Relaxed crystal structures

InSnIBr2 (Cm), relaxed in r2SCAN:
{"group": "Cm", "cell": {"a": 8.715, "b": 7.99, "c": 6.325, "beta": 95.45}, "sites": [["In", "2a", 0, 0, 0], ["Sn", "2a", 0.3987, 0, 0.6352], ["I", "2a", 0.3782, 0, 0.1465], ["Br", "4b", 0.1166, 0.2481, 0.6709]]}

Li3In2AlSn3 (P3m1), relaxed in r2SCAN:
{"group": "P3m1", "cell": {"a": 4.678, "c": 11.447}, "sites": [["Al", "1a", 0, 0, 0], ["Sn", "1a", 0, 0, 0.2409], ["Li", "1a", 0, 0, 0.4954], ["In", "1c", "2/3", "1/3", 0.3304], ["Sn", "1c", "2/3", "1/3", 0.5836], ["Li", "1c", "2/3", "1/3", 0.8367], ["In", "1b", "1/3", "2/3", 0.6704], ["Sn", "1b", "1/3", "2/3", 0.9258], ["Li", "1b", "1/3", "2/3", 0.1706]]}

Li2In2SnSi (I-42d), relaxed in r2SCAN:
{"group": "I-42d", "cell": {"a": 6.494, "c": 12.871}, "sites": [["Sn", "4a", 0, 0, 0], ["Si", "4b", 0, 0, 0.5], ["In", "8d", 0.2727, 0.25, 0.125], ["Li", "8d", 0.7344, 0.25, 0.125]]}

Li3In3Sn2Si (Cc), relaxed in r2SCAN:
{"group": "Cc", "cell": {"a": 8.021, "b": 13.919, "c": 8.017, "beta": 109.22}, "sites": [["Si", "4a", 0, 0.0788, 0], ["Sn", "4a", -0.0004, 0.4131, -0.0008], ["Sn", "4a", -0.0008, 0.7506, -0.0011], ["In", "4a", 0.3585, 0.0811, 0.118], ["In", "4a", 0.385, 0.4231, 0.1356], ["In", "4a", 0.3795, 0.7384, 0.1193], ["Li", "4a", 0.6391, 0.0804, 0.8794], ["Li", "4a", 0.6173, 0.4213, 0.8673], ["Li", "4a", 0.619, 0.7389, 0.8778]]}
